Relaxed surfaces of TeTi7Si16O48 (P2)

Miller indices refer to the conventional cell with roughly a = 9.6 Å, b = 8.8 Å, c = 10.7 Å, beta = 110.0°. A slab's termination, or an adsorbate's site, needn't be the most stable one. Unless it was free, the lattice is the bulk crystal's, which may come from another functional.

A (100) slab (96 O, 32 Si, 2 Te and 14 Ti atoms), relaxed in r2SCAN with the first 83 atoms held:
144
Lattice="8.8 0 0 0 10.678 0 0 0 32.691" pbc="T T F"
O 3.801 2.043 11.7
O 5.021 4.693 11.692
O 3.795 7.349 11.693
O 4.966 10.045 11.691
O 6.568 1.628 11.844
O 2.252 9.633 11.841
O 8.796 3.052 11.876
O 2.275 4.317 11.878
O 0.052 5.715 11.873
O 6.535 6.956 11.893
O 8.729 8.363 11.871
O 0.044 0.361 12.053
Si 8.075 1.733 12.445
Si 0.747 4.372 12.435
Si 8.065 7.007 12.439
Si 0.748 9.641 12.43
Si 3.662 2.035 13.343
Si 5.17 4.67 13.336
Si 3.649 7.293 13.333
Si 5.021 10 13.331
O 4.32 0.663 13.881
O 2.147 2.125 13.91
O 4.484 3.319 13.876
O 6.69 4.715 13.898
O 4.428 5.996 13.876
O 2.141 7.204 13.909
O 4.297 8.673 13.873
O 6.557 9.954 13.855
O 8.108 1.868 14.082
O 0.614 4.381 14.076
O 8.202 6.969 14.081
O 0.758 9.472 14.054
Ti 0.994 7.907 15.145
Te 7.792 0 15.164
Ti 0.994 2.771 15.182
Ti 7.849 5.339 15.164
O 8.202 3.709 16.246
O 8.108 8.81 16.246
O 0.758 1.206 16.273
O 0.614 6.297 16.251
O 2.141 3.474 16.418
O 6.69 5.963 16.43
O 2.147 8.553 16.418
O 4.32 10.015 16.446
O 6.557 0.724 16.472
O 4.297 2.005 16.455
O 4.428 4.682 16.451
O 4.484 7.359 16.451
Si 5.021 0.678 16.997
Si 3.649 3.385 16.994
Si 5.17 6.008 16.992
Si 3.662 8.643 16.984
Si 0.748 1.037 17.897
Si 8.065 3.671 17.889
Si 0.747 6.306 17.893
Si 8.075 8.945 17.883
O 0.044 10.317 18.275
O 6.535 3.722 18.434
O 2.275 6.361 18.45
O 2.252 1.045 18.486
O 8.729 2.315 18.457
O 0.052 4.963 18.455
O 8.796 7.626 18.452
O 6.568 9.05 18.483
O 4.966 0.633 18.636
O 3.795 3.329 18.634
O 5.021 5.985 18.636
O 3.801 8.635 18.627
Ti 3.456 1.665 19.698
Ti 5.364 4.346 19.688
Ti 3.44 7.004 19.698
Ti 5.364 9.663 19.707
O 3.795 0.002 20.761
O 4.966 2.698 20.759
O 3.801 5.374 20.768
O 5.021 8.024 20.759
O 8.729 1.016 20.938
O 2.252 2.286 20.909
O 6.568 4.959 20.912
O 8.796 6.383 20.943
O 2.275 7.648 20.945
O 0.052 9.046 20.94
O 6.535 10.286 20.961
O 4.696 2.384 6.889
O 4.184 5.053 6.883
O 4.698 7.724 6.879
O 4.196 10.394 6.884
O 6.671 0.533 7.22
O 2.221 3.202 7.218
O 6.657 5.869 7.211
O 2.227 8.538 7.205
Si 5.109 0.928 7.496
Si 3.783 3.598 7.501
Si 5.097 6.266 7.493
Si 3.786 8.936 7.492
O 0.158 6.865 7.948
O 8.732 9.535 7.947
O 0.164 1.528 7.978
O 8.719 4.197 7.964
Si 7.956 0.264 8.194
Si 0.938 2.944 8.197
Si 7.942 5.61 8.186
Si 0.94 8.273 8.177
O 4.872 1.108 9.109
O 4.041 3.782 9.108
O 4.84 6.455 9.102
O 4.034 9.12 9.101
O 7.309 0.116 9.69
O 1.598 2.835 9.685
O 7.28 5.497 9.676
O 1.594 8.147 9.667
Ti 5.803 0.583 10.58
Ti 3.082 3.316 10.598
Ti 5.783 5.948 10.581
Ti 3.078 8.623 10.579
O 0.074 3.706 20.897
Si 0.716 2.34 21.444
Si 8.094 5.015 21.408
Si 0.76 7.699 21.435
Si 8.053 10.344 21.463
Si 5.204 2.627 22.395
Si 3.751 5.329 22.436
Si 5.2 8.018 22.434
Si 3.666 10.673 22.429
O 6.76 2.479 22.8
O 4.426 1.325 22.961
O 4.524 3.998 22.961
O 8.17 5.004 23.047
O 4.518 6.652 22.962
O 4.389 9.324 22.958
O 2.175 0.035 23.068
O 0.588 2.346 23.099
O 2.261 5.367 23.054
O 0.739 7.647 23.063
O 6.685 8.045 23.088
O 8.134 10.294 23.091
Ti 0.764 5.676 24.115
Ti 0.689 0.263 24.177
Ti 8.205 8.294 24.184
Te 7.997 3.046 24.37
O 0.695 4.206 25.102
O 8.494 6.847 25.161
O 0.445 9.501 25.179
O 8.596 1.473 25.277

A (100) slab (96 O, 32 Si, 2 Te and 14 Ti atoms), relaxed in r2SCAN with the first 84 atoms held:
144
Lattice="8.8 0 0 0 10.678 0 0 0 32.694" pbc="T T F"
O 6.557 9.954 11.645
O 4.32 0.663 11.671
O 2.147 2.125 11.7
O 4.484 3.319 11.666
O 6.69 4.715 11.688
O 4.428 5.996 11.666
O 2.141 7.204 11.699
O 4.297 8.673 11.663
O 0.758 9.472 11.844
O 8.108 1.868 11.872
O 0.614 4.381 11.866
O 8.202 6.969 11.871
Ti 0.994 7.907 12.936
Te 7.792 0 12.954
Ti 0.994 2.771 12.972
Ti 7.849 5.339 12.954
O 8.202 3.709 14.036
O 0.614 6.297 14.041
O 8.108 8.81 14.036
O 0.758 1.206 14.063
O 4.297 2.005 14.245
O 2.141 3.474 14.208
O 4.428 4.682 14.242
O 6.69 5.963 14.22
O 4.484 7.359 14.241
O 2.147 8.553 14.208
O 4.32 10.015 14.236
O 6.557 0.724 14.262
Si 5.021 0.678 14.787
Si 3.649 3.385 14.784
Si 5.17 6.008 14.782
Si 3.662 8.643 14.774
Si 0.748 1.037 15.688
Si 8.065 3.671 15.679
Si 0.747 6.306 15.683
Si 8.075 8.945 15.673
O 0.044 10.317 16.065
O 8.729 2.315 16.247
O 6.535 3.722 16.224
O 0.052 4.963 16.245
O 2.275 6.361 16.24
O 8.796 7.626 16.242
O 2.252 1.045 16.276
O 6.568 9.05 16.273
O 4.966 0.633 16.427
O 3.795 3.329 16.424
O 5.021 5.985 16.426
O 3.801 8.635 16.418
Ti 3.456 1.665 17.488
Ti 5.364 4.346 17.478
Ti 3.44 7.004 17.488
Ti 5.364 9.663 17.497
O 4.966 2.698 18.549
O 5.021 8.024 18.549
O 3.795 0.002 18.551
O 3.801 5.374 18.558
O 8.729 1.016 18.728
O 2.252 2.286 18.699
O 6.568 4.959 18.702
O 8.796 6.383 18.734
O 2.275 7.648 18.736
O 0.052 9.046 18.73
O 6.535 10.286 18.751
O 0.044 3.692 18.91
Si 0.748 2.294 19.288
Si 8.075 5.064 19.303
Si 0.747 7.703 19.292
Si 8.065 10.338 19.297
Si 5.021 2.653 20.189
Si 3.662 5.366 20.201
Si 5.17 8.001 20.193
Si 3.649 10.624 20.191
O 4.297 1.326 20.731
O 6.557 2.607 20.713
O 4.32 3.994 20.739
O 4.484 6.65 20.734
O 4.428 9.327 20.734
O 2.147 5.456 20.768
O 6.69 8.046 20.756
O 2.141 10.534 20.767
O 0.758 2.125 20.912
O 8.108 5.199 20.94
O 0.614 7.712 20.934
O 8.202 10.3 20.939
O 4.054 0.111 7.408
O 4.775 2.776 7.441
O 4.029 5.443 7.444
O 4.794 8.106 7.435
Ti 5.041 1.337 8.443
Ti 3.763 9.339 8.39
Ti 3.773 4.004 8.456
Ti 5.037 6.663 8.454
O 2.209 9.619 9.421
O 6.591 1.639 9.484
O 3.714 2.047 9.549
O 2.269 4.34 9.548
O 5.113 4.695 9.541
O 6.544 6.963 9.549
O 3.703 7.353 9.54
O 5.033 10.054 9.544
O 0.006 3.046 9.643
O 0.045 5.706 9.653
O 8.714 8.366 9.651
O 0.05 0.36 9.839
Si 8.051 1.73 10.2
Si 0.776 4.369 10.193
Si 8.034 7 10.194
Si 0.777 9.63 10.179
Si 3.651 2.036 11.179
Si 5.182 4.671 11.171
Si 3.638 7.293 11.167
Si 5.03 10 11.166
Ti 1.002 6.22 21.945
Ti 1.128 0.728 21.972
Ti 7.301 9.087 22.141
Te 6.704 3.967 22.17
O 5.215 2.986 23.037
O 2.471 6.613 22.962
O 5.738 9.329 23.038
O 2.531 1.131 23.085
O 7.895 3.038 23.335
O 0.018 0.159 23.422
O 0.097 5.621 23.475
O 8.061 8.207 23.521
Si 3.178 6.313 24.378
Si 4.761 3.464 24.523
O 4.128 4.971 24.461
Si 4.978 8.999 24.467
Si 3.091 0.922 24.597
O 4.05 7.668 24.618
O 4.115 10.34 24.786
Si 0.224 0.347 25.035
Si 7.717 3.102 25.009
O 3.777 2.317 25.101
Si 0.364 5.712 25.072
Si 7.788 8.341 25.144
O 6.177 3.507 25.355
O 1.934 6.025 25.406
O 1.757 0.638 25.477
O 8.116 1.623 25.519
O 6.228 8.668 25.46
O 8.684 4.249 25.631
O 8.276 6.916 25.742
O 8.602 9.619 25.727

A (110) slab (96 O, 32 Si, 2 Te and 14 Ti atoms), relaxed in r2SCAN with the first 57 atoms held:
144
Lattice="10.678 0 0 3.331 12.6357 0 0 0 26.8441" pbc="T T F"
O 2.315 2.314 11.064
O 7.626 2.357 11.115
O 3.994 8.595 11.086
O 12.004 8.574 11.076
O 4.963 2.398 11.153
O 6.65 8.706 11.207
O 9.327 8.667 11.168
O 10.317 2.263 11.273
Si 1.037 2.483 12.041
Si 6.306 2.479 12.043
Si 2.653 8.689 11.973
Si 8.001 8.796 12.076
O 8.81 0.295 12.158
O 3.709 0.36 12.225
O 5.374 6.669 12.233
O 10.68 6.659 12.233
O 1.045 3.953 12.71
Ti 7.004 5.649 12.719
Ti 1.665 5.661 12.731
O 13.285 10.135 12.71
Te 3.331 11.933 12.684
Ti 8.67 11.973 12.725
O 6.361 3.942 12.752
O 8.046 10.257 12.775
O 6.297 1.208 13.091
O 2.698 7.474 13.075
O 8.024 7.512 13.114
O 1.206 1.324 13.179
O 3.329 5.133 13.714
O 8.635 5.133 13.723
O 5.199 11.378 13.665
O 10.3 11.442 13.733
Ti 2.771 0.705 14.108
Ti 7.907 0.679 14.134
O 3.474 2.391 14.07
O 8.553 2.395 14.075
Ti 4.346 6.983 14.106
Ti 9.663 6.996 14.093
O 4.959 8.699 14.118
O 10.286 8.711 14.06
O 5.985 5.988 14.593
O 11.311 5.951 14.553
O 7.712 12.283 14.606
O 12.803 12.367 14.725
Si 3.385 3.855 14.752
Si 8.643 3.857 14.768
Si 5.064 10.18 14.782
Si 10.338 10.168 14.778
O 2.005 3.919 15.593
O 10.015 3.929 15.615
O 3.692 10.434 15.606
O 4.682 4.008 15.689
O 7.359 4.047 15.729
Si 11.356 4.812 15.735
O 11.694 10.223 15.65
O 6.383 10.274 15.695
O 9.046 10.31 15.737
O 5.367 5.522 7.305
O 10.645 5.503 7.312
O 7.066 11.832 7.274
O 12.3 11.836 7.305
O 10.204 2.632 7.537
O 6.622 8.929 7.487
O 11.787 8.952 7.535
O 4.872 2.647 7.569
Ti 9.801 0.797 7.939
Ti 6.2 7.108 7.944
Ti 4.507 0.799 7.963
Ti 11.414 7.114 7.969
Si 6.864 10.429 8.145
Si 5.141 4.147 8.217
Si 10.469 4.118 8.214
Si 12.114 10.437 8.187
O 0.669 0.039 8.41
O 6.047 0.082 8.498
O 2.287 6.421 8.503
O 7.729 6.368 8.475
O 2.864 10.339 8.997
O 1.183 4.076 9.088
O 6.523 4.088 9.105
O 8.226 10.385 9.063
O 5.534 10.625 9.074
O 9.195 4.321 9.225
O 3.845 4.406 9.18
O 10.884 10.69 9.236
Si 4.116 11.318 9.337
O 3.661 0.786 9.532
O 8.989 0.861 9.518
Si 2.414 5.08 9.459
Si 7.783 5.051 9.469
O 5.379 7.141 9.526
O 10.537 7.104 9.526
Si 9.452 11.382 9.467
O 4.048 11.81 10.891
Si 3.667 1.456 11.006
Si 8.941 1.457 11.021
O 2.284 5.591 11.006
O 7.644 5.587 11.01
Si 10.627 7.744 11.007
Si 5.36 7.764 11.016
O 9.285 11.889 11.009
O 2.113 0.727 15.807
O 7.097 0.715 15.751
Si 6.013 4.9 15.822
O 3.702 7.041 15.802
O 9.089 7.007 15.832
Si 7.709 11.186 15.817
Si 12.974 11.181 15.829
O 11.459 5.488 17.228
Si 1.869 1.216 17.345
Si 7.075 1.2 17.302
O 6.021 5.538 17.308
Si 3.614 7.62 17.33
O 13.011 11.773 17.32
O 7.718 11.851 17.292
Si 9.021 7.523 17.387
O 11.081 1.84 17.518
O 8.405 2.093 17.53
O 2.254 8.45 17.542
O 5.722 1.99 17.644
O 10.24 8.562 17.647
O 7.587 8.177 17.691
O 4.916 8.539 17.654
O 3.037 2.266 17.788
O 3.627 6.307 18.33
O 5.308 12.519 18.311
O 10.518 12.51 18.269
Si 9.758 2.094 18.446
O 9.172 6.225 18.422
Si 11.628 8.618 18.517
Si 4.446 2.213 18.637
Si 6.262 8.475 18.6
Ti 12.088 11.867 18.836
Ti 5.153 5.543 18.865
Ti 6.859 11.831 18.852
Te 10.803 5.446 19.028
O 9.933 3.571 19.074
O 6.52 9.976 19.241
O 4.722 3.714 19.283
O 11.795 10.065 19.264
O 4.273 0.816 19.526
O 9.561 0.802 19.466
O 5.983 7.119 19.525
O 11.549 7.303 19.465
